RbYOTe (Pmm2)

This crystal was built from RbYOS (Pmm2; itself a randomly generated crystal) by replacing S by Te.

VASP relaxed the cell in PBEsol, with PBE PAW potentials (O, Rb_sv, Y_sv, Te), a 520 eV cutoff, Gaussian smearing of 0.02 eV. That geometry also served for the hybrid HSE06@PBE (GPAW). A copy was also relaxed with the machine-learned potential MACE-MPA-0 and r2SCAN (VASP).

Computing times, on virtual CPUs of a shared server
Method | k-points | One run
PBEsol (VASP) | 8×7×5 | not given
r2SCAN (VASP) | 8×7×5 | not given
HSE06@PBE (GPAW) | 5×4×3 | 2.2 min on 2 CPUs
MACE-MPA-0 | n/a | under 1 s on 1 CPU
One run is the wall time to compute the 4-atom cell from scratch, at fixed geometry with those k-points, plus any analysis of its bands, orbitals and charges, which differs between methods.

The cell's proportions changed by 34% as it relaxed. Spin-orbit coupling is left out of the properties listed below, though the crystal holds Te.

data_RbYOTe
_symmetry_space_group_name_H-M 'Pmm2'
_symmetry_Int_Tables_number 25
_cell_length_a 3.88
_cell_length_b 5.334
_cell_length_c 6.303
_cell_angle_alpha 90
_cell_angle_beta 90
_cell_angle_gamma 90
loop_
_atom_site_label
_atom_site_fract_x
_atom_site_fract_y
_atom_site_fract_z
O1 0.5 0 0.1911
Te1 0 0.5 0.8493
Rb1 0.5 0.5 0.3814
Y1 0 0 0.0483

Property | Method and value
Band gap (eV) | PBEsol gives 0.12, HSE06@PBE gives 0.86, r2SCAN gives 0.53
Formation energy (eV/atom) | PBEsol gives −1.789, MACE-MPA-0 gives −1.852, r2SCAN gives −2.013
Volume per atom (Å³) | PBEsol gives 32.61, MACE-MPA-0 gives 34.20, r2SCAN gives 33.66
Bulk modulus (GPa) | PBEsol gives 29, MACE-MPA-0 gives 26
Harmonic-mean electron mass (m_e) | r2SCAN gives 0.411
Harmonic-mean hole mass (m_e) | r2SCAN gives 0.41

The PBEsol gap is so narrow that the bands may be crossed or inverted.

At 0 K, PBEsol finds no imaginary vibration at the zone centre.